Relaxed structures: CaFeB

One point defect at a time was put into CaFeB: Ca vacancy; B interstitial; Ca interstitial. The perfect cell has 24 atoms. Its lattice was held, and the atoms relaxed.

CaFeB (P4/nmm), spin-polarized, relaxed in r2SCAN:
{"group": "P4/nmm", "origin": 2, "cell": {"a": 3.628, "c": 8.137}, "sites": [["B", "2c", 0.25, 0.25, 0.9013], ["Ca", "2c", 0.25, 0.25, 0.2907], ["Fe", "2a", 0.25, 0.75, 0]]}

CaFeB (P4/nmm), spin-polarized, relaxed in PBEsol:
{"group": "P4/nmm", "origin": 2, "cell": {"a": 3.615, "c": 7.984}, "sites": [["B", "2c", 0.25, 0.25, 0.9022], ["Ca", "2c", 0.25, 0.25, 0.2885], ["Fe", "2a", 0.25, 0.75, 0]]}

A neutral Ca vacancy in CaFeB (P4/nmm), 24-atom cell, spin-polarized, relaxed in r2SCAN:
{"group": "I4mm", "cell": {"a": 7.256, "c": 16.273}, "sites": [["B", "2a", 0, 0, 0.4492], ["B", "2a", 0, 0, 0.9503], ["B", "4b", 0, 0.5, 0.4501], ["B", "8c", 0.2467, 0.2467, 0.5489], ["Ca", "2a", 0, 0, 0.6442], ["Ca", "4b", 0, 0.5, 0.1459], ["Ca", "8c", 0.246, 0.246, 0.8555], ["Fe", "8d", 0, 0.2479, 0.0017], ["Fe", "8d", 0, 0.2508, 0.4988]]}

A neutral Ca vacancy in CaFeB (P4/nmm), 24-atom cell, spin-polarized, relaxed in PBEsol:
{"group": "I4mm", "cell": {"a": 7.231, "c": 15.968}, "sites": [["B", "2a", 0, 0, 0.4501], ["B", "2a", 0, 0, 0.9531], ["B", "4b", 0, 0.5, 0.4544], ["B", "8c", 0.2478, 0.2478, 0.545], ["Ca", "2a", 0, 0, 0.6424], ["Ca", "4b", 0, 0.5, 0.1425], ["Ca", "8c", 0.2445, 0.2445, 0.8578], ["Fe", "8d", 0, 0.248, 0.0022], ["Fe", "8d", 0, 0.2491, 0.499]]}

A neutral B interstitial in CaFeB (P4/nmm), 24-atom cell, spin-polarized, relaxed in r2SCAN:
25
Lattice="0 7.2564 0 -7.2564 0 0 3.6282 3.6282 8.1367" pbc="T T T"
Fe -3.622 0.015 0.026
Fe -0.006 0.015 0.026
Fe -5.442 1.835 0.026
Fe -5.442 5.451 0.026
B -3.632 1.826 0.857
B 0.004 1.826 0.857
B -3.632 5.462 0.857
B 0.004 5.462 0.857
Ca -5.442 3.639 2.368
Ca -1.814 3.65 2.39
Ca -1.814 7.28 2.367
Ca -5.442 7.268 2.497
B 1.814 7.271 5.18
Ca -3.61 5.438 5.706
Ca -0.018 5.438 5.706
Ca -3.61 9.103 5.703
Ca -0.019 9.103 5.703
B 1.814 7.272 6.849
B 1.814 3.644 7.331
B -1.814 7.272 7.331
B -1.814 3.643 7.354
Fe 1.814 5.5 8.118
Fe 0.042 7.272 8.118
Fe 3.586 7.272 8.118
Fe 1.814 9.045 8.117

A neutral B interstitial in CaFeB (P4/nmm), 24-atom cell, spin-polarized, relaxed in PBEsol:
25
Lattice="0 7.2307 0 -7.2307 0 0 3.6154 3.6154 7.9838" pbc="T T T"
Fe -3.623 0.016 0.027
Fe 0.008 0.016 0.027
Fe -5.423 1.816 0.027
Fe -5.423 5.446 0.027
B -3.602 1.836 0.777
B -0.013 1.836 0.777
B -3.602 5.426 0.777
B -0.013 5.426 0.777
Ca -5.423 3.632 2.268
Ca -1.808 3.631 2.302
Ca -1.808 7.246 2.267
Ca -5.423 7.247 2.42
B 1.808 7.246 5.086
Ca -3.604 5.426 5.645
Ca -0.012 5.426 5.645
Ca -3.603 9.066 5.645
Ca -0.012 9.066 5.645
B 1.808 7.246 6.827
B -1.808 3.631 7.229
B 1.808 3.631 7.286
B -1.808 7.246 7.286
Fe 1.808 5.476 7.948
Fe 0.038 7.246 7.948
Fe 3.577 7.246 7.948
Fe 1.808 9.016 7.948

A neutral Ca interstitial in CaFeB (P4/nmm), 24-atom cell, spin-polarized, relaxed in r2SCAN:
25
Lattice="0 7.2564 0 -7.2564 0 0 3.6282 3.6282 8.1367" pbc="T T T"
Fe -3.6 0.016 0.024
Fe -0.028 0.016 0.024
Fe -5.442 1.858 0.025
Fe -5.442 5.43 0.024
B -3.603 1.855 0.767
B -0.025 1.855 0.767
B -3.603 5.433 0.767
B -0.025 5.433 0.767
Ca -5.442 7.272 2.105
Ca -1.814 3.644 2.306
Ca -5.442 3.644 2.448
Ca -1.814 7.272 2.448
Ca 1.814 7.272 4.956
Ca -3.434 5.263 5.831
Ca -0.195 5.263 5.831
Ca -3.433 9.281 5.831
Ca -0.195 9.281 5.831
B 1.814 3.644 7.279
B -1.814 7.272 7.279
B -1.814 3.644 7.414
B 1.814 7.272 7.44
Fe 1.814 5.44 8.08
Fe -3.61 7.272 8.08
Fe -0.018 7.272 8.08
Fe 1.814 9.104 8.08

A neutral Ca interstitial in CaFeB (P4/nmm), 24-atom cell, spin-polarized, relaxed in PBEsol:
25
Lattice="0 7.2307 0 -7.2307 0 0 3.6154 3.6154 7.9838" pbc="T T T"
Fe -3.585 0.015 0.022
Fe -0.03 0.015 0.022
Fe -5.423 1.854 0.022
Fe -5.423 5.408 0.022
B -3.593 1.846 0.755
B -0.023 1.846 0.755
B -3.593 5.416 0.755
B -0.023 5.416 0.755
Ca -5.423 7.245 2.055
Ca -1.808 3.631 2.253
Ca -5.423 3.629 2.383
Ca -1.808 7.247 2.383
Ca 1.808 7.248 4.911
Ca -3.419 5.242 5.728
Ca -0.197 5.242 5.728
Ca -3.418 9.251 5.729
Ca -0.197 9.251 5.729
B 1.808 3.631 7.118
B -1.808 7.246 7.118
B -1.808 3.631 7.275
B 1.808 7.246 7.357
Fe 1.808 5.413 7.922
Fe -3.59 7.246 7.922
Fe -0.025 7.246 7.922
Fe 1.808 9.079 7.921
